Relaxed surfaces of InYMgS4 (P4122)

Miller indices refer to the conventional cell with roughly a = 7.8 Å, c = 11.0 Å. A slab's termination, or an adsorbate's site, needn't be the most stable one. Unless it was free, the lattice is the bulk crystal's, which may come from another functional.

A (001) slab (8 In, 8 Mg, 32 S and 8 Y atoms), relaxed in r2SCAN+rVV10 with the first 26 atoms held:
56
Lattice="7.7583 0 0 0 15.5166 0 0 0 26.1854" pbc="T T F"
S 1.874 0.057 11.619
S 1.874 7.815 11.619
In 0 1.906 11.732
Y 3.879 1.902 11.732
S 1.892 3.771 11.732
S 5.866 3.771 11.732
In 0 9.665 11.732
Y 3.879 9.661 11.732
S 1.892 11.53 11.732
S 5.866 11.53 11.732
S 5.884 0.057 11.846
S 5.884 7.815 11.846
Mg 1.926 5.833 13.093
Mg 1.926 13.591 13.093
S 7.702 1.874 14.34
S 7.702 9.632 14.34
In 5.852 0 14.453
S 3.987 1.892 14.453
Y 5.856 3.879 14.453
S 3.987 5.866 14.454
In 5.852 7.758 14.453
S 3.987 9.651 14.453
Y 5.856 11.637 14.453
S 3.987 13.624 14.454
S 7.702 5.884 14.567
S 7.702 13.642 14.567
S 7.529 6.163 8.731
S 0.169 13.669 8.699
S 3.672 5.918 8.794
Mg 5.969 8.273 8.883
S 3.81 13.741 8.882
S 3.565 1.994 9.004
S 3.813 9.553 8.95
S 0.205 9.674 9.033
In 1.876 0.041 9.121
S 7.744 1.897 9.147
Y 1.741 3.9 9.115
Y 2.036 11.878 9.106
In 1.901 7.679 9.154
Mg 5.917 13.665 10.16
Mg 5.668 5.664 10.326
Mg 2.056 1.897 15.799
Mg 1.901 9.673 16.028
In 0.006 13.564 17.048
S 5.849 0.049 17.093
Y 3.727 5.762 17.078
In 7.756 5.923 17.051
S 5.793 7.532 17.085
Y 3.731 13.72 17.067
S 5.861 3.954 17.22
S 5.784 12.007 17.208
S 1.636 3.828 17.338
S 1.887 11.849 17.317
Mg 7.364 1.984 17.365
S 1.608 0.104 17.469
S 1.871 7.594 17.461

A (111) slab (12 In, 12 Mg, 48 S and 12 Y atoms), relaxed in r2SCAN+rVV10 with the first 36 atoms held:
84
Lattice="10.9719 0 0 5.4859 12.1897 0 0 0 30.0215" pbc="T T F"
Mg 10.972 12.14 11.898
In 4.138 4.215 12.507
S 12.453 4.223 12.49
In 6.834 10.289 12.549
S 6.771 4.309 12.574
S 9.491 10.28 12.566
S 15.173 10.398 12.585
Mg 13.735 8.467 13.14
S 1.285 0.436 13.707
S 4.201 6.536 13.696
In 6.834 6.645 13.732
S 9.491 6.654 13.715
S 6.967 0.521 13.791
In 9.624 0.529 13.774
Mg 10.972 4.793 14.383
S 6.851 9.002 14.849
S 4.157 3.019 14.88
S 9.607 2.83 15.003
Y 6.884 2.982 14.954
Y 9.574 9.053 15.001
S 12.3 9.016 15.075
Mg 2.723 1.138 15.59
S 6.815 5.449 16.104
Y 4.088 5.412 16.179
Y 12.37 11.483 16.226
S 15.092 11.635 16.176
S 12.337 5.463 16.33
S 9.643 11.445 16.3
Mg 5.486 9.672 16.797
In 9.624 1.746 17.406
S 6.967 1.755 17.389
In 12.32 7.82 17.448
S 1.285 1.84 17.473
S 4.005 7.811 17.465
S 9.687 7.929 17.484
Mg 8.249 5.998 18.039
S 9.159 0.429 7.38
S 4.516 0.774 7.489
In 6.955 1.016 7.998
S 6.655 3.346 8.729
S 10.03 9.026 8.706
S 14.699 9.054 8.658
Mg 9.033 11.216 8.837
S 1.707 2.949 8.863
In 4.218 2.82 9.04
In 12.367 9.321 9.371
Y 15.163 11.577 9.708
S 9.661 5.473 9.941
S 4.025 5.32 10.127
Y 12.252 5.251 10.089
S 6.912 11.443 10.084
S 12.454 11.671 10.139
Mg 4.781 7.559 10.199
Mg 8.218 3.646 10.639
Y 9.546 7.79 11.165
Y 1.363 1.734 11.278
S 9.641 1.663 11.312
S 12.307 7.741 11.315
S 4.106 1.842 11.387
S 6.841 7.952 11.399
S 9.682 4.117 18.495
In 9.475 10.247 18.581
In 12.345 4.148 18.696
S 4.019 4.22 18.662
S 12.247 10.153 18.69
S 6.883 10.477 18.663
Mg 5.678 2.461 19.426
S 4.226 0.427 19.742
S 9.745 0.585 19.834
S 12.42 6.599 19.777
Y 4.206 6.676 19.836
S 6.824 6.684 19.953
Y 1.528 0.742 20.056
Mg 13.743 11.042 20.59
Y 9.342 2.986 20.843
S 9.474 8.9 20.843
Mg 11.918 8.713 20.899
Y 6.75 9.152 20.936
S 12.074 3.15 21.061
S 4.079 8.985 21.184
S 6.91 2.848 21.395
In 9.837 11.219 21.84
S 7.414 11.44 22.347
S 12.145 10.666 22.431

A (211) slab (16 In, 16 Mg, 64 S and 16 Y atoms), relaxed in r2SCAN+rVV10 with the first 54 atoms held:
112
Lattice="13.3673 0 0 -4.3615 14.8274 0 0 0 30.1841" pbc="T T F"
S 11.178 2.433 12.517
S 10.053 6.065 12.491
S 4.558 2.331 12.557
S 2.314 9.895 12.597
S 8.876 9.926 12.6
S 7.899 13.372 12.617
S 3.315 6.113 12.715
S 1.291 13.522 12.658
Mg 2.207 1.712 12.998
Mg 0.01 9.121 13.034
In 6.648 1.019 13.401
Y 5.536 4.717 13.445
Y -1.104 4.769 13.413
In -3.326 12.134 13.443
In 3.396 12.18 13.415
Y 4.468 8.469 13.461
Mg 11.09 0.346 13.836
Mg 8.926 7.794 13.848
S 5.539 10.883 14.145
S 7.746 3.308 14.184
S 4.378 14.5 14.19
S 1.118 3.486 14.327
S 6.621 7.054 14.342
S -1.221 10.851 14.297
S -2.243 14.418 14.262
S 0.06 7.043 14.37
In 2.216 5.775 15.11
Y 0.035 13.152 15.05
S 5.55 0.681 15.797
S 2.314 11.876 15.822
S 4.373 4.542 15.906
S 11.179 4.511 15.903
S 3.396 7.988 15.923
S 9.06 11.775 15.863
S 12.179 0.729 16.021
S 10.156 8.138 15.964
Mg 8.874 3.737 16.34
Mg 6.709 11.155 16.304
In 5.539 6.75 16.749
In -1.106 6.796 16.721
In -2.216 10.462 16.707
Y 3.399 14.212 16.719
Y -0.035 3.086 16.767
Y -3.328 14.161 16.751
Mg 2.226 9.79 17.142
Mg 4.423 2.41 17.154
S 1.036 5.499 17.451
S -0.125 9.116 17.495
S -1.118 12.752 17.49
S 2.118 1.67 17.648
S 7.644 5.467 17.603
S 6.621 9.034 17.567
S 5.62 12.93 17.633
S 8.924 1.659 17.676
S -2.16 9.374 7.509
S -1.522 7.364 7.576
Y 0.164 9.081 8.71
S 1.304 11.471 9.026
S 11.337 0.474 9.118
S 2.487 7.871 9.094
S 10.325 3.988 9.304
S 8.92 7.67 9.305
S 7.88 11.585 9.422
In 5.261 2.531 9.874
In 10.99 6.355 9.932
Y 9.926 10.001 10.003
Y 3.327 10.172 10.145
In 12.256 2.605 10.233
Y 8.944 13.938 10.246
Mg 5.039 14.72 10.357
Mg 7.056 7.118 10.544
S 1.115 1.503 10.729
S -0.166 5.144 10.824
Mg 1.886 6.336 10.797
S 6.533 4.876 10.947
S -2.256 12.408 10.94
Mg 0.125 12.414 10.855
S 7.651 1.373 10.992
S -1.121 8.776 10.96
S 5.56 8.931 11.009
S 4.58 12.421 11.035
Y 8.88 3.714 11.624
In 6.783 11.169 11.719
Y 8.828 7.759 18.445
In 11.087 0.399 18.557
S 10.114 10.083 19.122
S 12.246 2.658 19.227
S 4.568 6.431 19.225
S 11.154 6.487 19.167
S 3.383 10.19 19.177
S 8.935 14.054 19.231
Mg 2.206 6.47 19.304
S 2.343 13.916 19.265
S 5.559 2.729 19.447
Mg 0.395 12.576 19.354
Mg 8.494 11.782 19.658
Mg 10.548 4.208 19.842
In 7.771 1.565 19.918
In 6.722 4.957 19.906
Y -1.034 8.792 19.975
Y 5.612 8.844 20.232
Y 4.591 12.544 20.215
In 1.29 1.515 20.32
S 9.748 0.197 20.783
S 7.629 7.212 20.779
S 6.703 11.124 20.955
S 8.569 3.689 21.08
S 1 7.488 21.081
S -0.106 11.03 21.102
In 2.056 9.775 21.271
S 4.18 9.315 22.608
S 3.586 11.388 22.576
